Relaxed structures: amorphous Ta80Pb20 oxide

A learned potential made each cell by melting and quenching, and DFT then relaxed it at 0 K.

A cell of the glass, with its volume free (O66Pb6Ta24), relaxed in r2SCAN+rVV10:
96
Lattice="11.2421 0 0 0 11.2421 0 0 0 11.2421" pbc="T T T"
O 9.49 8.523 0.116
O 8.03 1.017 0.181
O 3.573 10.271 0.201
O 5.258 1.37 0.433
O 8.61 5.912 0.655
O 0.951 9.683 1.008
O 9.305 3.3 1.133
O 1.641 4.989 1.1
Ta 6.013 3.239 1.395
O 9.693 10.945 1.351
Ta 4.42 0.119 1.538
O 4.269 3.658 1.649
Ta 0.787 0.352 1.732
O 2.55 0.884 1.834
O 7.182 7.923 1.806
O 5.975 10.295 1.9
Ta 8.935 1.488 2.064
O 6.919 4.7 2.183
Ta 8.841 4.789 2.31
O 10.908 1.668 2.411
O 7.036 1.97 2.382
Pb 10.354 8.547 2.353
O 10.506 5.855 2.468
Ta 1.16 5.586 2.709
Ta 5.805 8.647 2.846
O 1.502 7.514 2.918
O 3.814 9.332 2.882
O 4.985 6.88 3.004
O 4.62 0.901 3.31
O 0.892 10.353 3.312
O 8.963 3.157 3.56
O 8.694 0.59 3.739
O 2.881 5.294 3.769
Ta 2.157 9.111 3.949
O 0.768 4.142 3.958
O 8.399 5.697 4.017
O 6.737 8.595 4.462
Ta 4.362 6.239 4.662
O 9.457 8.135 4.651
O 2.725 2.112 4.763
Ta 8.226 1.991 5.003
Ta 4.174 0.611 5.098
Ta 2.246 3.812 5.13
Ta 7.817 7.028 5.104
O 2.877 10.482 5.145
O 3.439 7.751 5.158
O 6.584 2.716 5.314
O 0.852 8.583 5.333
O 5.677 10.917 5.505
O 6.088 6.201 5.555
O 3.948 4.645 5.807
Ta 10.616 7.678 6.157
O 0.342 6.111 6.333
O 8.105 0.492 6.407
O 9.417 2.643 6.382
O 4.355 1.805 6.731
O 8.77 6.854 6.671
O 1.519 3.837 6.859
Pb 5.772 3.9 7.142
Pb 2.734 8.637 7.342
Pb 6.38 9.877 7.409
O 10.875 0.288 7.504
O 4.047 10.523 7.587
Ta 9.231 1.268 7.732
O 10.642 8.685 7.743
Ta 1.009 5.241 8.139
O 4.71 7.571 8.154
Ta 4.046 0.977 8.394
O 2.415 6.339 8.55
O 7.795 2.518 8.587
O 2.201 1.301 8.811
O 10.688 6.217 8.795
O 8.202 0.123 9.135
O 5.078 2.439 9.138
O 5.676 0.126 9.223
Ta 0.516 0.451 9.238
O 10.346 1.839 9.348
O 1.732 10.026 9.344
O 8.497 7.352 9.439
Ta 10.341 7.977 9.528
O 0.773 4.097 9.558
Ta 4.282 6.594 9.694
O 4.093 4.786 9.819
O 10.406 10.156 9.804
Ta 6.747 1.627 9.911
Pb 9.633 4.028 10.111
O 0.689 7.77 10.506
O 5.983 6.765 10.62
O 7.267 9.415 10.822
O 6.762 3.347 10.902
Ta 2.103 9.086 10.924
Ta 8.789 10.484 10.852
O 3.298 7.591 10.964
O 0.676 0.821 11.112
Pb 2.741 3.387 11.109
Ta 7.647 7.425 11.167

A cell of the glass, with its volume free (O66Pb6Ta24), relaxed in r2SCAN+rVV10:
96
Lattice="11.2265 0 0 0 11.2265 0 0 0 11.2265" pbc="T T T"
Ta 5.027 8.25 0.096
O 4.198 4.275 0.431
O 9.632 0.491 0.615
O 6.292 6.524 0.668
Ta 2.364 3.648 0.926
Ta 5.887 4.71 0.882
Ta 8.117 1.693 1.304
O 9.563 5.057 1.348
O 6.296 9.307 1.265
O 6.992 3.22 1.37
O 3.196 0.107 1.615
O 0.626 3.642 1.648
O 4.174 7.819 1.732
O 11.151 7.913 1.771
Pb 8.33 7.025 2.156
O 7.283 0.427 2.339
Pb 10.601 10.242 2.285
O 9.373 2.421 2.448
O 3.196 3.388 2.629
Ta 10.323 4.128 2.806
O 5.36 5.037 2.815
O 2.626 6.326 2.76
O 8.649 9.387 2.803
O 1.992 9.202 2.963
Ta 6.726 9.782 3.022
Ta 1.157 7.361 3.134
Ta 4.587 6.821 3.347
O 6.212 7.762 3.265
Ta 3.079 10.648 3.403
O 0.084 5.788 3.458
O 4.977 10.474 3.54
O 1.918 0.877 3.857
O 8.892 4.802 3.967
O 5.415 2.195 4.186
Ta 4.154 3.681 4.262
O 0.068 3.303 4.374
O 4.035 5.483 4.843
O 4.044 7.891 4.869
O 1.275 7.727 5.046
O 7.142 9.257 4.956
O 10.617 0.779 5.11
O 2.637 3.107 5.216
Ta 1.075 1.903 5.25
O 2.921 10.189 5.36
O 7.78 3.219 5.612
O 7.08 6.422 5.587
O 7.568 0.608 5.724
Pb 0.888 5.283 5.729
O 9.527 6.862 5.661
Ta 8.445 5.043 5.801
Ta 6.248 2.144 5.926
Ta 8.134 8.084 6.014
O 5.148 3.675 6.176
Ta 2.789 8.33 6.225
Ta 9.284 0.245 6.283
O 9.393 9.641 6.429
O 1.818 0.814 6.667
O 4.878 0.816 6.685
O 9.975 4.593 6.878
O 0.555 2.842 6.966
Pb 5.179 5.771 7.145
Ta 3.353 11.111 7.191
O 1.369 9.407 7.345
O 3.994 9.304 7.438
O 2.636 6.884 7.468
O 7.428 4.809 7.636
O 7.628 7.957 7.814
O 9.503 1.038 7.969
O 6.769 2.192 7.987
Ta 10.962 3.718 8.377
O 3.675 4.683 8.685
O 0.843 5.129 8.714
O 10.132 8.175 8.775
Pb 6.281 0.123 9.03
Ta 0.523 9.042 8.95
O 3.272 0.292 9.07
Ta 7.579 3.574 9.059
O 9.345 4.176 9.388
Ta 2.677 5.992 9.383
Ta 8.252 8.558 9.567
O 8.583 10.414 9.607
O 11.049 2.249 9.721
O 1.494 7.808 9.871
O 0.099 10.642 9.898
Ta 9.907 0.769 9.952
O 6.422 8.691 9.975
O 6.453 4.374 10.229
O 4.104 6.991 10.156
O 8.2 1.912 10.392
O 3.966 9.745 10.884
Ta 3.631 0.446 11.007
O 5.344 1.038 10.95
O 1.943 5.192 11.038
Pb 10.77 6.271 11.056
O 8.803 7.667 11.083
O 2.497 2.076 11.17

A cell of the glass, with its volume free (O66Pb6Ta24), relaxed in r2SCAN+rVV10:
96
Lattice="11.0544 0 0 0 11.0544 0 0 0 11.0544" pbc="T T T"
Ta 4.918 1.795 0.224
O 0.484 2.101 0.239
O 2.227 6.963 0.186
Ta 4.113 6.611 0.261
O 9.798 4.124 0.37
Ta 6.736 9.565 0.375
Ta 7.375 4.172 0.49
O 4.742 8.349 0.518
O 5.513 0.045 0.716
O 8.589 9.968 0.652
O 1.317 4.549 0.79
O 0.523 9.846 0.899
O 5.845 3.234 1.131
O 3.39 2.765 1.243
O 8.049 5.589 1.649
Ta 1.615 6.093 1.882
O 3.712 5.944 2.016
O 6.727 8.845 2.132
O 8.243 3.166 2.192
Ta 9.575 4.425 2.277
O 10.782 6.268 2.347
O 1.733 7.962 2.559
O 2.749 10.695 2.758
Ta 1.082 9.737 2.89
O 11.044 0.374 3.148
O 10.837 3.409 3.346
Pb 6.175 6.061 3.307
O 10.349 8.968 3.548
O 1.889 5.004 3.561
O 8.033 10.561 3.602
Pb 3.457 3.201 3.852
Ta 6.476 9.347 3.956
O 5.209 10.726 3.993
O 9.362 5.315 4.152
O 5.21 7.952 4.164
Ta 9.623 0.082 4.299
Ta 9.893 7.238 4.252
O 7.959 7.73 4.321
O 1.665 9.601 4.724
Ta 3.382 10.57 4.674
Ta 0.253 4.545 4.801
Pb 3.044 7.042 4.791
O 4.599 5.041 4.882
O 8.895 1.69 5.05
O 0.457 6.464 5.016
O 6.083 2.877 5.177
O 3.11 1.122 5.384
O 1.538 3.341 5.691
O 6.824 6.064 5.888
O 6.96 9.448 5.909
O 10.16 10.353 5.912
O 9.635 7.589 6.126
O 3.828 9.382 6.176
Ta 7.41 1.981 6.255
Ta 5.776 4.49 6.313
O 10.405 4.181 6.469
Ta 7.771 7.713 6.479
O 6.029 0.774 6.887
O 3.496 6.77 7.066
O 7.388 3.541 7.207
O 4.07 3.785 7.178
O 0.162 1.273 7.374
Ta 0.687 3.15 7.456
O 8.338 0.747 7.593
O 8.547 9.328 7.836
Ta 10.052 10.803 7.781
O 1.62 4.971 7.888
O 6.187 8.118 7.852
Ta 4.036 8.531 7.894
Pb 3.838 1.304 8.031
Ta 6.819 10.327 7.959
O 5.62 5.31 8.115
O 8.169 6.672 8.097
Ta 3.437 5.229 8.292
O 4.924 10.146 8.557
O 10.245 3.281 8.849
O 2.586 8.987 8.851
O 10.986 9.612 8.896
O 1.857 2.752 8.976
Pb 10.098 5.972 9.244
Ta 6.629 6.493 9.301
O 4.393 6.962 9.328
O 5.387 2.199 9.58
O 7.097 10.627 9.742
O 9.817 0.49 9.796
O 7.914 5.143 9.906
O 3.349 4.671 10.145
Ta 9.841 2.342 10.374
O 7.013 8.017 10.384
O 3.167 1.204 10.518
O 7.989 2.49 10.701
O 9.968 7.788 10.658
Ta 10.186 9.57 10.723
Ta 2.109 3.041 10.92
Pb 2.899 9.889 10.996
O 5.849 5.628 11.052

A cell of the glass, with its volume free (O66Pb6Ta24), relaxed in r2SCAN+rVV10:
96
Lattice="11.2815 0 0 0 11.2815 0 0 0 11.2815" pbc="T T T"
Ta 3.31 5.566 0.096
O 1.288 6.061 0.058
O 2.854 11.178 0.206
O 5.112 1.645 0.328
O 10.234 8.227 0.344
O 5.13 5.297 0.621
O 8.694 5.697 0.719
O 6.778 11.084 0.659
Ta 7.025 1.704 0.871
O 8.934 1.828 1.183
O 6.89 3.663 1.179
Ta 0.649 4.122 1.202
O 2.536 4.177 1.298
O 9.59 10.497 1.428
Ta 10.578 0.976 1.517
O 4.51 9.997 1.523
O 3.185 6.677 1.837
O 0.77 10.652 1.973
O 0.428 2.516 2.098
Ta 2.771 10.615 2.121
O 10.805 5.266 2.17
O 0.809 7.923 2.263
Ta 10.649 9.146 2.334
Ta 9.018 5.99 2.656
O 6.418 1.394 2.763
O 7.113 6.039 2.769
Pb 5.459 4.543 2.88
O 9.249 7.806 2.893
O 3.21 0.809 3.012
Ta 2.343 7.323 3.333
O 9.96 1.041 3.415
O 2.797 9.144 3.508
Pb 6.49 8.289 3.944
O 10.597 9.824 4.061
O 9.291 5.207 4.403
O 3.737 6.386 4.425
Ta 6.864 1.484 4.528
O 1.013 6.488 4.53
O 7.743 3.108 4.556
Pb 2.762 2.073 4.874
Ta 10.583 0.338 4.994
O 7.952 0.068 5.124
O 1.074 0.624 5.053
O 6.267 6.376 5.365
O 5.293 1.545 5.478
Ta 9.248 3.792 5.742
O 10.073 2.129 5.795
O 4.495 8.617 5.768
O 7.644 8.763 5.796
Ta 4.603 6.662 6.131
O 1.909 4.486 6.213
Ta 0.875 6.197 6.408
O 9.962 10.529 6.532
O 3.466 11.164 6.519
O 2.455 7.339 6.651
O 10.597 4.778 6.842
Ta 3.058 9.341 6.843
O 10.794 7.487 6.888
Ta 7.914 10.352 6.879
O 1.178 9.743 7.01
O 7.982 3.896 7.06
Pb 7.993 6.878 7.154
O 4.232 5.183 7.263
O 6.111 10.767 7.28
O 3.433 2.403 7.425
Ta 4.79 0.937 7.578
O 8.259 0.799 7.832
O 5.689 7.387 7.801
Ta 10.82 9.274 7.837
Ta 2.753 4.103 7.926
O 6.03 2.309 7.958
O 8.728 9.063 8.162
O 1.251 5.546 8.362
O 3.69 9.06 8.516
Ta 7.812 2.481 8.605
O 1.18 3.007 8.61
O 9.709 2.945 8.709
Ta 11.02 4.221 8.88
O 0.549 8.196 9.247
O 10.732 10.504 9.234
O 4.397 0.405 9.311
Pb 1.388 0.571 9.538
O 10.113 5.926 9.523
Ta 5.156 7.982 9.52
O 7.349 4.256 9.708
O 3.281 4.517 9.803
O 5.741 9.613 10.167
O 7.566 1.693 10.281
O 6.537 6.92 10.379
O 3.725 7.219 10.449
Ta 11.194 7.077 10.526
Pb 8.665 10.167 10.564
O 11.206 3.858 10.812
O 11.261 1.076 11.107
Ta 7.045 5.225 11.206
Ta 4.853 11.098 11.207

A cell of the glass, with its volume free (O66Pb6Ta24), relaxed in r2SCAN+rVV10:
96
Lattice="11.3289 0 0 0 11.3289 0 0 0 11.3289" pbc="T T T"
O 3.986 0.114 0.169
O 7.391 0.465 0.476
O 7.631 7.072 0.486
Ta 9.174 11.186 0.453
O 1.475 5.171 0.627
O 8.392 3.069 0.69
Ta 7.81 5.191 0.813
O 4.031 5.711 0.886
Ta 2.432 6.786 1.227
O 0.569 7.585 1.247
O 10.988 2.884 1.385
O 2.777 8.858 1.399
O 6.119 4.43 1.492
Ta 0.612 9.492 1.522
O 10.097 9.793 1.536
Ta 1.353 1.892 1.578
O 0.965 0.158 1.915
O 9.29 0.906 2.121
O 3.153 2.222 2.233
O 8.661 4.788 2.448
Ta 9.016 2.804 2.619
O 2.795 6.891 3.036
Pb 4.354 4.871 3.183
Ta 3.251 9.221 3.29
O 1.158 9.387 3.331
O 5.038 8.622 3.393
Pb 7.442 10.863 3.42
O 3.561 11.087 3.462
O 7.561 2.33 3.605
O 1.276 2.228 3.702
O 6.215 5.97 3.727
O 7.791 8.64 4.002
Ta 3.232 1.583 4.146
O 10.21 3.227 4.066
O 4.865 2.257 4.534
Ta 6.37 7.609 4.529
O 9.53 10.927 4.721
Ta 0.413 3.264 5.129
O 2.781 8.822 5.092
Pb 10.955 8.872 5.132
O 0.641 5.14 5.276
O 3.808 5.747 5.524
O 2.51 3.227 5.595
Pb 6.818 3.293 5.565
O 2.712 0.602 5.801
O 6.871 11.165 5.795
O 5.158 8.161 5.945
O 0.1 1.55 6.076
O 7.285 6.814 6.176
Ta 3.362 7.513 6.325
Ta 8.659 11.241 6.313
O 8.708 1.919 6.358
O 1.449 7.082 6.726
O 8.961 9.311 6.784
O 0.536 10.134 6.795
O 10.753 3.831 6.942
Ta 3.422 4.423 6.873
O 9.948 6.762 7.026
Ta 1.353 0.379 7.107
Ta 0.175 5.727 7.14
Pb 5.008 10.637 7.204
O 4.875 3.477 7.264
Ta 8.216 7.743 7.47
Ta 10.115 2.082 7.787
O 3.485 8.749 7.791
O 9.484 0.276 8.032
O 1.82 4.486 7.973
O 3.764 6.255 7.976
O 6.83 8.837 8.413
O 0.45 1.461 8.48
O 2.648 0.083 8.574
O 5.86 0.427 9.044
O 0.245 5.968 9.103
O 9.242 3.035 9.16
O 8.418 7.143 9.271
Ta 3.789 7.702 9.397
Ta 1.691 4.906 10.034
O 3.484 4.257 10.06
O 5.425 7.304 10.147
O 0.439 3.532 10.224
O 3.397 9.354 10.183
O 6.687 4.806 10.402
O 2.38 6.875 10.376
Ta 7.098 8.412 10.351
Ta 2.476 11.059 10.418
Pb 10.333 7.259 10.599
O 8.623 9.627 10.702
Ta 5.734 0.445 10.838
O 10.079 1.133 10.818
Ta 10.018 3.174 10.908
O 6.03 9.784 11.021
O 0.939 10.108 11.002
O 1.831 1.467 11.136
O 5.373 2.373 11.108
O 9.546 5.089 11.115
Ta 5.127 4.221 11.157
